Relaxed structures from a DFT study of these cases:
- an O vacancy with added F near the interface of amorphous SiO2 on amorphous InGaZnO4
- an O vacancy near the interface of amorphous SiO2 on amorphous InGaZnO4

They can include metastable forms and reference structures, such as a clean host or a free molecule. Learned potentials proposed many of the starting structures, and made any amorphous part.

A periodic cell (FGa20In20O150Si35Zn20, charge +1), relaxed in HSE06:
246
Lattice="11 0 0 0 11 0 0 0 26.3236" pbc="T T T"
Si 9.288 10.056 0.133
O 7.592 9.919 0.243
O 4.67 10.249 0.218
O 6.678 1.836 0.396
O 9.71 0.511 0.549
O 4.628 3.7 0.547
O 1.552 7.416 0.521
Zn 8.803 2.132 0.616
Zn 0.434 5.735 0.565
O 2.13 2.447 0.719
Ga 6.246 0.11 0.751
O 1.982 10.365 0.792
In 5.391 5.735 0.888
O 9.528 5.964 0.973
O 6.643 7.393 1.116
O 9.994 8.977 1.145
In 8.627 7.514 1.854
Ga 0.894 8.672 1.884
Zn 2.952 3.836 1.956
In 1.757 0.94 2.147
O 9.025 3.197 2.21
O 1.035 4.68 2.194
O 4.289 5.354 2.639
O 6.052 10.848 2.572
Zn 4.588 9.335 2.665
O 2.659 8.428 2.816
Ga 10.673 3.567 2.871
O 6.025 2.882 3.145
O 10.936 7.433 3.071
O 0.679 10.179 3.178
O 3.461 10.892 3.219
O 0.376 1.938 3.316
O 3.062 2.493 3.432
Zn 7.863 2.499 3.544
O 8.172 8.546 3.582
In 4.887 1.306 3.73
Zn 3.603 6.933 3.66
Ga 5.558 4.538 3.769
Zn 7.505 10.314 3.798
O 7.023 5.621 3.879
Zn 0.769 5.87 3.906
Ga 2.24 9.818 4.13
O 5.089 8.125 4.17
O 8.512 0.857 4.37
O 10.374 4.465 4.518
In 10.633 0.571 4.705
In 9.944 8.2 4.735
Zn 6.831 7.428 4.784
O 2.415 6.096 4.926
Ga 2.585 2.112 5.209
In 8.442 4.976 5.32
O 1.741 0.465 5.377
O 4.765 4.488 5.427
O 6.293 10.278 5.411
O 7.36 3.195 5.593
O 4.334 1.636 5.726
O 2.704 8.951 5.671
O 8.574 6.975 5.761
O 10.373 9.847 5.821
O 0.159 6.988 6.026
Zn 4.812 8.964 6.045
O 1.912 3.515 6.234
Ga 3.178 4.952 6.283
O 10.222 1.823 6.395
Zn 10.909 3.652 6.396
Ga 1.869 7.466 6.443
In 8.132 1.408 6.521
O 7.191 10.454 6.522
Ga 5.73 3.591 6.755
O 6.197 7.857 6.964
O 9.447 4.799 7.252
In 2.084 10.471 7.268
O 2.97 6.368 7.433
Ga 9.975 6.624 7.444
Ga 4.568 0.935 7.551
O 6.15 1.882 7.578
O 4.239 10.117 7.592
O 6.626 4.963 7.671
Ga 7.495 8.951 7.736
Zn 10.421 9.56 7.763
O 4.027 3.895 7.854
O 2.811 1.327 7.967
O 1.452 8.592 8.02
O 9.141 8.142 8.134
F 8.737 10.733 8.271
Ga 2.413 3.023 8.425
Zn 10.411 1.594 8.473
O 8.518 2.312 8.468
Zn 5.757 6.684 8.467
Ga 7.987 4.102 8.603
O 0.491 10.986 8.564
O 0.573 3.289 8.711
O 0.326 6.204 8.745
Ga 6.707 1.603 9.441
In 2.252 7.029 9.366
O 4.301 7.7 9.505
O 6.841 9.264 9.45
O 4.99 0.77 9.649
Ga 10.796 4.717 9.651
Zn 4.79 4.147 9.792
In 4.759 9.664 9.75
O 6.594 3.411 9.915
O 8.962 4.937 9.925
O 3.105 3.035 10.214
Zn 0.974 9.821 10.19
O 6.32 6.263 10.423
O 3.503 5.588 10.533
In 8.329 9.892 10.749
O 7.612 0.861 10.836
O 2.888 10.204 10.804
O 10.295 10.495 10.898
In 3.218 1.195 11.089
O 1.398 8.065 11.064
Ga 7.954 5.907 11.205
O 0.556 5.026 11.303
Ga 4.766 6.781 11.308
O 9.794 2.585 11.451
Zn 2.376 4.316 11.501
O 9.049 7.289 11.643
In 7.76 2.745 11.835
Ga 10.614 1.001 11.945
O 1.328 1.656 12.033
O 4.769 8.546 12.045
O 5.724 2.535 12.336
In 0.142 6.958 12.337
Zn 10.6 3.911 12.64
O 7.588 4.711 12.558
O 7.569 9.567 12.662
In 2.738 8.95 12.786
O 3.65 1.187 13.142
O 4.574 5.773 13.051
O 2.478 4.218 13.434
O 2.206 6.906 13.371
Zn 8.53 8.015 13.425
O 9.954 0.097 13.469
Ga 5.795 9.263 13.503
Si 5.175 1.601 13.569
O 5.976 0.186 13.696
Zn 7.947 0.24 13.701
O 10.271 5.55 13.663
O 10.413 8.435 13.684
O 1.385 10.163 13.757
In 5.984 4.314 13.9
Si 3.133 5.668 13.885
In 1.943 2.138 14.044
O 8.255 2.145 13.98
O 10.879 2.714 14.145
Si 10.858 9.908 14.174
O 6.773 7.893 14.385
O 4.132 9.257 14.514
O 5.207 2.622 14.788
Si 9.483 2.578 14.976
Si 9.784 5.495 15.207
O 9.107 4.061 15.521
O 6.361 5.447 15.488
O 3.437 5.659 15.467
O 8.705 6.689 15.458
Si 7.071 6.842 15.614
O 10.386 10.038 15.729
O 2.124 2.075 16.01
O 0.072 5.691 16.143
Si 4.086 9.734 16.086
O 9.723 1.561 16.201
O 5.413 10.619 16.309
O 2.777 10.576 16.477
O 7.918 10.781 16.53
Si 9.522 0.025 16.672
Si 3.624 5.148 17.003
O 6.67 7.514 17.021
O 4.426 3.77 17.059
O 4.211 8.492 17.094
Si 2.498 1.039 17.155
Si 6.532 0.208 17.29
O 6.338 1.808 17.42
O 2.132 4.997 17.631
Si 0.605 5.524 17.643
Si 4.989 2.56 17.942
O 4.503 6.144 17.929
Si 5.278 7.546 17.852
O 3.816 1.451 18.015
O 1.307 0.937 18.238
O 9.969 10.77 18.19
O 0.557 7 18.31
O 10.631 4.537 18.486
O 6.453 10.571 18.778
Si 10.958 0.712 19.061
O 10.102 2.065 19.283
O 5.734 8.098 19.312
O 5.369 3.131 19.414
O 2.587 8.088 19.643
Si 10.364 3.573 19.752
Si 1.134 7.382 19.753
Si 5.848 9.608 19.917
O 3.131 4.057 20.427
O 4.321 9.952 20.352
O 0.306 0.039 20.478
O 0.152 8.408 20.521
O 1.305 6.031 20.611
O 0.669 3.506 20.689
Si 4.707 3.869 20.665
O 9.127 4.101 20.679
O 5.287 5.367 20.893
Si 3.321 8.812 20.895
Si 1.774 4.577 21.097
O 6.689 9.724 21.285
Si 0.609 9.729 21.352
O 2.172 9.562 21.749
O 4.052 7.652 21.779
O 4.944 3.003 22.008
Si 5.013 6.397 22.101
Si 8.818 3.939 22.254
O 7.521 3.026 22.51
O 6.467 6.957 22.491
O 1.923 4.678 22.695
O 10.813 9.83 22.735
O 6.052 0.817 22.834
Si 6.728 10.351 22.789
O 8.899 8.033 22.866
Si 6.093 2.411 22.963
O 10.131 3.367 23
O 8.551 5.386 22.998
O 8.309 10.597 23.084
Si 7.874 6.854 23.224
O 4.366 5.534 23.345
Si 9.416 9.483 23.41
Si 2.922 5.004 23.896
O 6.072 9.41 23.913
O 5.767 2.84 24.496
Si 10.553 3.373 24.564
O 2.359 6.274 24.746
O 0.723 2.287 24.812
O 2.956 3.631 24.781
O 7.618 6.877 24.838
O 9.649 9.463 25.001
O 2.835 9.027 25.103
O 2.975 0.854 25.159
O 10.882 4.86 25.163
O 9.128 3.103 25.33
Si 2.23 2.309 25.421
In 8.698 5.196 25.616
In 6.213 8.373 25.623
Si 2.751 7.51 25.714
Si 3.103 10.412 25.937
Si 5.926 3.158 26.065
O 4.309 7.226 26.18
O 6.864 4.489 26.294

A periodic cell (FGa20In20O150Si35Zn20, net moment 1 μB), relaxed in HSE06:
246
Lattice="11 0 0 0 11 0 0 0 26.3236" pbc="T T T"
O 6.851 4.546 0.019
Si 9.249 10.113 0.103
O 7.56 9.984 0.212
O 9.678 0.584 0.432
O 6.654 1.905 0.407
O 4.598 10.353 0.351
O 4.599 3.791 0.549
O 1.543 7.515 0.547
Zn 0.445 5.836 0.602
Zn 8.784 2.196 0.661
O 2.069 2.581 0.725
Ga 6.248 0.179 0.806
O 1.901 10.477 0.797
In 5.408 5.807 0.939
O 9.554 6.059 1.075
O 6.766 7.391 1.128
O 9.957 9.08 1.163
Ga 0.822 8.852 1.904
Zn 2.948 3.962 1.963
In 8.699 7.608 2.05
In 1.763 1.097 2.176
O 9.033 3.235 2.256
O 1.019 4.836 2.261
Zn 4.497 9.532 2.529
O 6.099 10.912 2.596
O 4.32 5.463 2.682
Ga 10.63 3.746 2.948
O 2.472 8.561 2.865
O 0.635 10.423 3.139
O 3.404 0.023 3.194
O 6.023 2.987 3.194
O 10.757 7.622 3.175
O 0.453 2.173 3.443
O 3.124 2.608 3.366
Zn 7.859 2.608 3.635
Zn 3.511 7.071 3.6
In 4.942 1.33 3.81
Ga 5.562 4.623 3.843
O 8.076 8.605 3.808
O 7.075 5.697 4.035
Zn 0.678 6.065 3.972
O 4.998 8.291 3.958
Ga 2.163 9.984 4.168
Zn 7.269 10.372 4.203
O 8.493 0.901 4.381
O 10.236 4.688 4.559
In 10.629 0.69 4.677
Zn 6.609 7.468 4.684
O 2.376 6.246 4.909
In 9.86 8.356 4.949
Ga 2.55 2.328 5.103
O 5.67 10.943 5.341
O 1.863 0.641 5.377
O 4.827 4.782 5.512
O 4.356 2.171 5.74
O 7.328 3.219 5.659
In 8.279 5.123 5.682
O 2.709 9.091 5.688
O 10.895 9.904 5.755
Zn 4.789 9.144 5.869
O 0.183 7.114 6.137
O 1.895 3.673 6.175
Ga 3.156 5.084 6.242
O 10.203 1.948 6.325
Zn 10.904 3.787 6.269
O 8.61 7.171 6.251
In 8.076 1.345 6.509
Ga 1.894 7.63 6.505
O 8.267 10.153 6.543
O 6.094 7.847 6.612
Ga 5.631 3.553 6.753
Ga 4.75 0.79 6.988
In 2.064 10.571 7.284
O 9.565 4.859 7.383
O 2.924 6.428 7.432
Ga 7.635 8.622 7.405
O 6.183 1.753 7.643
Ga 10.107 6.748 7.625
Zn 10.08 9.979 7.561
O 4.33 10.098 7.599
O 6.738 4.93 7.662
O 4.093 3.98 7.92
O 3.072 1.279 7.966
O 1.637 8.686 8.189
O 0.38 0.094 8.44
Zn 10.525 1.796 8.353
O 9.372 8.333 8.423
O 8.601 2.231 8.453
Ga 2.605 2.952 8.473
Zn 5.857 6.757 8.456
Ga 8.005 3.983 8.666
O 0.762 3.295 8.751
O 0.369 6.233 8.91
F 7.862 10.808 8.995
O 6.844 8.511 9.144
In 2.335 6.962 9.405
Ga 6.865 1.354 9.493
O 4.36 7.585 9.523
In 4.872 9.545 9.615
Ga 10.851 4.659 9.653
Zn 4.929 4.115 9.839
O 6.696 3.212 9.942
O 8.996 4.792 10.014
Zn 1.005 9.607 9.972
O 5.333 0.47 10.158
O 3.275 2.906 10.267
In 8.518 9.086 10.412
O 6.261 5.965 10.461
O 3.486 5.5 10.562
O 2.896 10.065 10.723
O 10.299 10.175 10.725
In 3.372 1.02 11.032
O 1.444 7.946 11.127
O 7.905 0.92 11.195
Ga 7.935 5.803 11.22
O 0.609 4.85 11.32
Ga 4.76 6.658 11.337
O 9.801 2.385 11.363
Zn 2.485 4.155 11.545
O 9.057 7.212 11.524
Ga 10.589 0.727 11.683
O 1.315 1.381 11.915
In 7.786 2.882 11.923
O 4.759 8.397 12.059
O 7.516 9.369 12.309
O 5.738 2.548 12.418
In 0.254 6.782 12.372
Zn 10.84 3.676 12.648
O 7.566 4.769 12.686
In 2.741 8.896 12.71
Zn 7.979 0.168 13.143
O 3.704 1.041 13.115
O 4.547 5.686 13.086
Zn 8.549 8.012 13.335
O 9.958 10.945 13.301
O 2.413 4.186 13.448
O 2.199 6.888 13.448
Ga 5.821 9.19 13.409
O 6.061 0.086 13.587
Si 5.216 1.496 13.579
O 10.298 5.387 13.61
O 10.446 8.328 13.617
O 1.379 10.155 13.822
O 8.271 2.034 13.914
Si 3.09 5.596 13.903
In 1.801 1.47 13.986
In 5.881 4.218 13.984
O 10.903 2.501 14.129
Si 10.815 9.816 14.119
O 6.874 7.931 14.393
O 4.153 9.241 14.466
O 5.249 2.446 14.856
Si 9.477 2.44 14.922
Si 9.804 5.366 15.153
O 8.743 6.575 15.402
O 9.134 3.932 15.469
O 6.34 5.456 15.463
O 3.433 5.623 15.484
Si 7.126 6.81 15.586
O 10.284 9.943 15.648
O 2.143 1.882 15.899
Si 4.13 9.673 16.046
O 0.082 5.572 16.111
O 9.692 1.452 16.175
O 5.402 10.632 16.285
O 2.792 10.44 16.509
O 7.892 10.684 16.653
Si 9.483 10.927 16.657
O 4.415 3.737 17.049
Si 3.632 5.129 17.013
O 6.765 7.441 17.03
O 4.318 8.42 17.028
Si 2.52 0.936 17.119
Si 6.503 0.188 17.31
O 6.347 1.794 17.451
Si 0.595 5.457 17.623
O 2.144 4.999 17.663
Si 5.357 7.49 17.836
Si 4.975 2.527 17.934
O 4.549 6.103 17.935
O 3.82 1.402 17.973
O 10.041 10.673 18.142
O 1.341 0.893 18.216
O 0.464 6.941 18.274
O 10.654 4.449 18.478
O 6.358 10.577 18.805
Si 10.989 0.642 19.021
O 10.134 1.99 19.26
O 5.761 8.074 19.303
O 5.297 3.097 19.422
O 2.493 8.035 19.593
Si 10.382 3.494 19.749
Si 1.035 7.34 19.716
Si 5.784 9.584 19.924
O 4.234 9.88 20.303
O 0.33 10.988 20.447
O 3.116 4.116 20.49
O 0.065 8.374 20.493
O 9.118 3.996 20.649
O 1.196 6 20.59
O 0.671 3.461 20.72
Si 4.688 3.856 20.684
Si 3.247 8.735 20.847
O 5.34 5.327 20.907
Si 1.727 4.587 21.129
Si 0.561 9.676 21.334
O 6.579 9.744 21.317
O 3.998 7.578 21.703
O 2.113 9.456 21.744
O 4.92 2.981 22.022
Si 5.002 6.377 22.084
Si 8.788 3.932 22.228
O 7.503 3.006 22.516
O 6.414 7.008 22.502
O 1.864 4.769 22.724
O 10.764 9.829 22.712
O 8.498 5.415 22.84
O 8.859 8.044 22.838
Si 6.671 10.359 22.825
O 6.009 0.828 22.919
Si 6.071 2.427 23
O 10.097 3.429 23.03
O 8.262 10.597 23.073
Si 7.848 6.848 23.182
O 4.346 5.537 23.331
Si 9.371 9.483 23.399
Si 2.896 5.07 23.912
O 6.039 9.414 23.96
O 5.754 2.918 24.514
Si 10.518 3.469 24.593
O 0.689 2.377 24.82
O 2.931 3.694 24.78
O 2.399 6.355 24.782
O 7.627 6.851 24.802
O 9.6 9.448 24.992
O 2.844 9.111 25.147
O 2.949 0.941 25.196
O 10.857 4.959 25.19
Si 2.19 2.393 25.438
O 9.105 3.208 25.381
In 6.301 8.377 25.656
In 8.694 5.282 25.753
Si 2.763 7.595 25.764
Si 3.062 10.502 25.988
Si 5.902 3.227 26.09
O 4.325 7.321 26.256

A periodic cell (FGa20In20O150Si35Zn20, net moment 1 μB), relaxed in HSE06:
246
Lattice="11 0 0 0 11 0 0 0 26.3236" pbc="T T T"
O 6.839 4.517 0.031
Si 9.272 10.076 0.129
O 7.581 9.961 0.212
O 4.677 10.322 0.165
O 6.663 1.867 0.435
O 9.718 0.544 0.462
O 4.591 3.736 0.541
Zn 8.793 2.147 0.606
Zn 0.389 5.805 0.619
O 1.519 7.473 0.556
O 2.056 2.522 0.703
Ga 6.248 0.129 0.814
O 1.965 10.432 0.779
In 5.378 5.785 0.911
O 9.492 6.061 1.052
O 6.656 7.427 1.134
O 9.952 9.031 1.191
Zn 2.935 3.895 1.924
In 8.597 7.602 2.007
Ga 0.834 8.719 1.955
In 1.745 0.999 2.138
O 9.034 3.194 2.211
O 0.998 4.752 2.235
O 4.281 5.398 2.646
O 6.093 10.835 2.609
Zn 4.646 9.42 2.804
Ga 10.657 3.61 2.904
O 2.558 8.464 2.887
O 3.413 10.941 3.139
O 6.01 2.929 3.171
O 10.807 7.516 3.155
O 0.647 10.276 3.182
O 3.067 2.538 3.346
O 0.415 2.016 3.398
Zn 7.834 2.456 3.505
In 4.892 1.298 3.75
Zn 3.549 6.967 3.651
Ga 5.549 4.586 3.791
O 8.071 8.603 3.767
O 7.064 5.629 3.898
Zn 0.68 5.951 3.97
Ga 2.217 9.909 4.147
O 5.076 8.106 4.177
O 8.497 0.87 4.371
Zn 7.24 10.312 4.396
O 10.331 4.486 4.559
In 10.62 0.591 4.714
O 2.36 6.159 4.932
Zn 6.792 7.359 4.878
In 9.856 8.284 4.876
Ga 2.54 2.268 5.102
O 5.407 10.85 5.278
O 1.848 0.568 5.365
In 8.403 4.929 5.383
O 4.825 4.795 5.468
O 4.369 2.195 5.681
O 7.305 3.16 5.674
O 2.678 9.027 5.699
O 8.597 6.922 5.907
O 10.699 9.847 5.867
Zn 4.791 9 5.99
O 0.148 7.018 6.071
O 1.884 3.597 6.204
Ga 3.164 5.027 6.275
O 10.205 1.805 6.43
Zn 10.904 3.63 6.409
O 7.823 10.212 6.392
In 8.104 1.311 6.53
Ga 1.849 7.541 6.456
Ga 5.609 3.537 6.68
Ga 4.709 0.73 6.88
O 6.192 7.841 6.878
O 9.447 4.748 7.324
In 2.114 10.511 7.287
O 2.975 6.444 7.42
Ga 9.974 6.607 7.474
O 6.12 1.687 7.597
Ga 7.554 8.906 7.634
O 4.298 10.057 7.646
O 6.572 4.873 7.717
O 3.081 1.272 7.847
O 3.999 3.955 7.85
Zn 10.429 9.625 7.795
O 1.477 8.626 8.114
O 9.202 8.136 8.242
Ga 2.504 2.895 8.38
Zn 5.75 6.659 8.394
Zn 10.395 1.568 8.492
O 8.47 2.228 8.502
O 0.583 0.047 8.612
Ga 7.976 4.035 8.588
O 0.646 3.213 8.701
F 8.938 10.711 8.72
O 0.34 6.163 8.763
Ga 6.639 1.531 9.402
In 2.286 6.98 9.357
O 6.882 9.153 9.361
O 4.345 7.643 9.518
Ga 10.831 4.641 9.602
Zn 4.81 4.127 9.729
In 4.815 9.623 9.704
O 6.591 3.318 9.947
O 8.981 4.8 9.97
Zn 1.065 9.728 10.123
O 5.215 0.603 10.179
O 3.166 2.922 10.192
O 6.35 6.2 10.396
O 3.522 5.522 10.528
In 8.519 9.44 10.609
O 7.69 0.76 10.841
O 2.913 10.124 10.83
O 10.395 10.268 10.978
In 3.316 1.107 11.134
O 1.452 7.961 11.082
Ga 7.981 5.879 11.164
O 0.574 4.915 11.284
Ga 4.796 6.722 11.28
O 9.793 2.391 11.411
Zn 2.413 4.211 11.457
O 9.063 7.316 11.534
In 7.793 2.804 11.801
Ga 10.688 0.836 11.92
O 1.373 1.567 12.05
O 4.795 8.447 12.071
In 0.212 6.867 12.343
O 5.817 2.523 12.413
O 7.585 9.499 12.523
Zn 10.644 3.783 12.576
O 7.63 4.737 12.569
In 2.77 8.885 12.759
O 4.601 5.698 13.044
O 3.718 1.17 13.198
O 2.504 4.149 13.407
O 2.227 6.836 13.389
Zn 8.554 8.002 13.391
O 10.004 0.02 13.482
Zn 8.013 0.186 13.499
Ga 5.832 9.224 13.463
Si 5.252 1.558 13.62
O 10.269 5.468 13.61
O 6.055 0.135 13.677
O 10.427 8.344 13.678
O 1.415 10.05 13.796
O 8.302 2.087 13.908
In 6.014 4.272 13.916
Si 3.161 5.594 13.87
In 1.979 2.091 14.048
O 10.912 2.67 14.125
Si 10.882 9.814 14.188
O 6.847 7.902 14.393
O 4.177 9.247 14.501
Si 9.506 2.509 14.931
O 5.292 2.565 14.85
Si 9.802 5.42 15.165
O 8.74 6.621 15.45
O 9.113 3.99 15.48
O 6.367 5.45 15.475
O 3.457 5.586 15.455
Si 7.115 6.823 15.611
O 10.373 9.943 15.734
O 2.139 2.049 16.019
O 0.095 5.605 16.102
Si 4.124 9.731 16.066
O 9.746 1.49 16.154
O 5.424 10.653 16.299
O 2.802 10.551 16.473
O 7.927 10.744 16.577
Si 9.53 10.968 16.662
Si 3.643 5.127 17.004
O 6.72 7.486 17.027
O 4.446 3.751 17.091
O 4.273 8.493 17.077
Si 2.522 1.01 17.159
Si 6.544 0.203 17.304
O 6.367 1.804 17.466
O 2.148 4.994 17.632
Si 0.612 5.494 17.617
Si 5.319 7.534 17.845
O 4.523 6.141 17.91
O 3.837 1.424 18.021
Si 5.004 2.54 17.974
O 1.339 0.903 18.25
O 10.005 10.742 18.176
O 0.534 6.984 18.255
O 10.643 4.518 18.477
O 6.435 10.556 18.784
Si 10.975 0.694 19.053
O 10.128 2.053 19.257
O 5.754 8.083 19.313
O 5.347 3.103 19.456
O 2.553 8.095 19.59
Si 10.364 3.558 19.747
Si 1.103 7.38 19.701
Si 5.838 9.596 19.925
O 4.301 9.927 20.331
O 0.29 0.032 20.481
O 3.114 4.056 20.468
O 0.12 8.402 20.475
O 1.283 6.03 20.557
O 0.654 3.512 20.707
Si 4.689 3.854 20.703
O 9.107 4.066 20.653
O 5.284 5.348 20.91
Si 3.288 8.793 20.858
Si 1.75 4.598 21.108
Si 0.577 9.706 21.337
O 6.667 9.748 21.293
O 4.004 7.623 21.729
O 2.142 9.534 21.722
O 4.921 2.995 22.049
Si 4.986 6.398 22.098
Si 8.784 3.958 22.235
O 7.505 3.02 22.499
O 6.42 6.997 22.48
O 1.878 4.767 22.701
O 10.789 9.796 22.722
Si 6.717 10.356 22.809
O 6.044 0.822 22.878
O 8.488 5.415 22.91
O 8.86 8.035 22.871
Si 6.086 2.418 22.999
O 10.101 3.436 23.008
O 8.301 10.598 23.099
Si 7.825 6.86 23.218
O 4.334 5.559 23.349
Si 9.397 9.47 23.426
Si 2.884 5.06 23.912
O 6.065 9.389 23.905
O 5.781 2.874 24.525
Si 10.505 3.452 24.578
O 0.676 2.361 24.797
O 2.918 3.674 24.766
O 2.344 6.327 24.777
O 7.567 6.864 24.829
O 9.646 9.433 25.012
O 2.933 0.912 25.149
O 2.819 9.072 25.118
O 10.829 4.936 25.195
O 9.081 3.178 25.342
Si 2.18 2.359 25.413
In 8.663 5.265 25.72
In 6.197 8.423 25.66
Si 2.725 7.566 25.754
Si 3.094 10.47 25.94
Si 5.908 3.184 26.103
O 4.285 7.275 26.219

A periodic cell (FGa20In20O150Si35Zn20, charge -1), relaxed in HSE06:
246
Lattice="11 0 0 0 11 0 0 0 26.3236" pbc="T T T"
O 6.842 4.524 0.005
Si 9.269 10.055 0.133
O 4.723 10.328 0.098
O 7.581 9.95 0.199
O 9.715 0.527 0.445
O 6.684 1.869 0.417
O 4.606 3.726 0.534
O 1.494 7.483 0.536
Zn 8.809 2.137 0.626
Zn 0.392 5.794 0.626
O 2.088 2.524 0.702
O 2.015 10.473 0.749
Ga 6.264 0.135 0.799
In 5.369 5.772 0.913
O 9.491 6.057 1.036
O 6.643 7.416 1.137
O 9.931 9.01 1.202
Zn 2.914 3.885 1.96
In 8.583 7.566 2.033
Ga 0.776 8.662 1.994
In 1.765 0.982 2.137
O 9.008 3.201 2.213
O 0.992 4.745 2.233
O 4.262 5.372 2.639
O 6.125 10.853 2.594
Ga 10.646 3.598 2.895
O 2.468 8.399 2.904
Zn 4.759 9.423 2.893
O 3.449 10.873 3.117
O 5.999 2.914 3.15
O 10.731 7.478 3.165
O 0.645 10.259 3.154
O 0.381 1.983 3.325
O 3.053 2.49 3.359
Zn 7.825 2.453 3.532
Zn 3.518 6.945 3.634
In 4.891 1.282 3.743
Ga 5.545 4.567 3.786
O 8.039 8.607 3.757
O 7.059 5.609 3.869
Zn 0.638 5.941 4.023
Ga 2.218 9.872 4.122
O 5.062 8.052 4.186
O 8.505 0.867 4.374
Zn 7.256 10.321 4.421
O 10.321 4.459 4.546
In 10.628 0.579 4.689
O 2.352 6.136 4.931
Zn 6.788 7.333 4.888
In 9.814 8.289 4.897
Ga 2.571 2.236 5.148
O 1.86 0.537 5.317
O 5.39 10.813 5.263
In 8.393 4.905 5.38
O 4.826 4.783 5.461
O 4.414 2.184 5.67
O 7.3 3.129 5.654
O 2.682 8.999 5.681
O 8.561 6.904 5.86
O 10.715 9.835 5.852
O 0.134 6.995 6.044
Zn 4.774 8.971 6.01
O 1.889 3.595 6.181
Ga 3.169 5.015 6.277
O 10.259 1.779 6.394
Zn 10.908 3.615 6.424
Ga 1.839 7.519 6.442
O 7.818 10.197 6.369
In 8.14 1.296 6.573
Ga 5.621 3.523 6.682
Ga 4.729 0.716 6.888
O 6.181 7.837 6.898
O 9.46 4.754 7.28
In 2.106 10.496 7.259
O 2.971 6.432 7.42
Ga 9.98 6.581 7.471
O 6.141 1.65 7.637
Ga 7.552 8.909 7.636
O 4.26 10.051 7.635
O 3.044 1.297 7.731
O 6.595 4.877 7.673
O 4.007 3.943 7.845
Zn 10.476 9.566 7.798
O 1.456 8.598 8.072
O 9.196 8.119 8.168
O 8.568 2.282 8.428
Ga 2.507 2.886 8.387
Zn 5.761 6.636 8.403
Zn 10.428 1.56 8.48
O 0.612 0.025 8.619
Ga 7.964 4.008 8.575
F 8.988 10.745 8.599
O 0.655 3.217 8.689
O 0.34 6.135 8.756
O 6.854 9.288 9.326
In 2.265 6.976 9.356
Ga 6.503 1.489 9.506
O 4.334 7.643 9.517
Ga 10.822 4.621 9.622
Zn 4.781 4.115 9.744
In 4.757 9.626 9.705
O 6.554 3.322 9.9
O 8.972 4.802 9.928
O 4.979 0.627 10.085
O 3.128 2.923 10.195
Zn 1.016 9.747 10.175
O 6.363 6.224 10.393
O 3.526 5.524 10.535
In 8.374 9.925 10.591
O 7.643 0.868 10.811
O 2.854 10.11 10.891
O 10.367 10.383 10.98
O 1.415 7.96 11.064
In 3.25 1.108 11.185
Ga 7.994 5.849 11.16
O 0.575 4.935 11.291
Ga 4.804 6.729 11.278
O 9.854 2.496 11.459
Zn 2.395 4.222 11.462
O 9.114 7.196 11.609
In 7.804 2.739 11.748
Ga 10.679 0.919 11.959
O 1.376 1.608 12.104
O 4.794 8.46 12.069
In 0.165 6.878 12.327
O 5.791 2.533 12.409
O 7.641 4.673 12.536
O 7.574 9.541 12.518
Zn 10.631 3.839 12.635
In 2.754 8.884 12.763
O 4.617 5.715 13.046
O 3.703 1.179 13.244
Zn 8.553 8.033 13.296
O 2.518 4.168 13.417
O 2.235 6.849 13.382
O 9.999 0.051 13.505
Zn 7.995 0.22 13.519
Ga 5.834 9.239 13.457
Si 5.243 1.576 13.626
O 6.039 0.149 13.705
O 10.296 5.482 13.668
O 10.419 8.37 13.685
O 1.415 10.061 13.813
O 8.304 2.103 13.943
In 6.049 4.267 13.887
Si 3.176 5.615 13.866
In 1.985 2.135 14.089
O 10.921 2.689 14.178
Si 10.879 9.833 14.193
O 6.879 7.924 14.374
O 4.182 9.245 14.512
O 5.305 2.583 14.858
Si 9.506 2.525 14.963
Si 9.805 5.434 15.207
O 6.371 5.474 15.44
O 9.115 4.003 15.526
O 3.456 5.606 15.46
O 8.751 6.629 15.511
Si 7.127 6.843 15.592
O 10.393 9.964 15.75
O 2.14 2.083 16.065
O 0.108 5.612 16.136
Si 4.124 9.739 16.067
O 9.743 1.508 16.195
O 5.431 10.647 16.32
O 2.811 10.576 16.475
O 7.939 10.742 16.59
Si 9.541 10.977 16.674
Si 3.655 5.138 17
O 6.702 7.514 17
O 4.459 3.763 17.093
O 4.248 8.506 17.093
Si 2.533 1.025 17.179
Si 6.556 0.207 17.307
O 6.381 1.809 17.462
Si 0.632 5.499 17.639
O 2.169 5.002 17.652
Si 5.315 7.55 17.833
O 4.535 6.15 17.911
O 3.853 1.436 18.038
Si 5.021 2.55 17.968
O 10.014 10.746 18.193
O 1.36 0.897 18.282
O 0.553 6.992 18.277
O 10.665 4.525 18.505
O 6.452 10.575 18.796
Si 10.986 0.692 19.069
O 10.143 2.054 19.279
O 5.762 8.095 19.303
O 5.375 3.115 19.449
O 2.574 8.108 19.605
Si 1.131 7.383 19.717
Si 10.38 3.56 19.766
Si 5.857 9.601 19.924
O 4.325 9.939 20.347
O 0.292 0.028 20.501
O 3.127 4.03 20.466
O 0.145 8.395 20.502
O 1.322 6.028 20.562
O 0.668 3.512 20.728
Si 4.705 3.849 20.698
O 9.122 4.072 20.67
O 5.279 5.35 20.909
Si 3.31 8.807 20.872
Si 1.775 4.592 21.112
O 6.697 9.739 21.288
Si 0.596 9.706 21.356
O 4.025 7.633 21.739
O 2.164 9.548 21.734
O 4.945 2.986 22.04
Si 5.002 6.402 22.1
Si 8.801 3.952 22.252
O 7.524 3.007 22.502
O 6.448 6.986 22.458
O 1.907 4.77 22.701
O 10.81 9.787 22.743
Si 6.738 10.341 22.807
O 6.065 0.809 22.872
O 8.499 5.404 22.938
O 8.883 8.021 22.868
Si 6.103 2.405 22.996
O 10.117 3.426 23.018
O 8.321 10.584 23.104
Si 7.837 6.858 23.227
O 4.357 5.57 23.357
Si 9.415 9.453 23.436
Si 2.901 5.079 23.918
O 6.085 9.362 23.887
O 5.79 2.865 24.515
Si 10.526 3.449 24.589
O 0.707 2.367 24.799
O 2.938 3.698 24.773
O 2.35 6.354 24.757
O 7.565 6.872 24.831
O 9.655 9.405 25.02
O 2.977 0.938 25.116
O 2.834 9.084 25.105
O 10.846 4.938 25.19
Si 2.213 2.372 25.416
O 9.107 3.17 25.355
In 8.669 5.261 25.709
In 6.177 8.43 25.671
Si 2.715 7.585 25.754
Si 3.129 10.493 25.913
Si 5.922 3.182 26.094
O 4.27 7.277 26.231
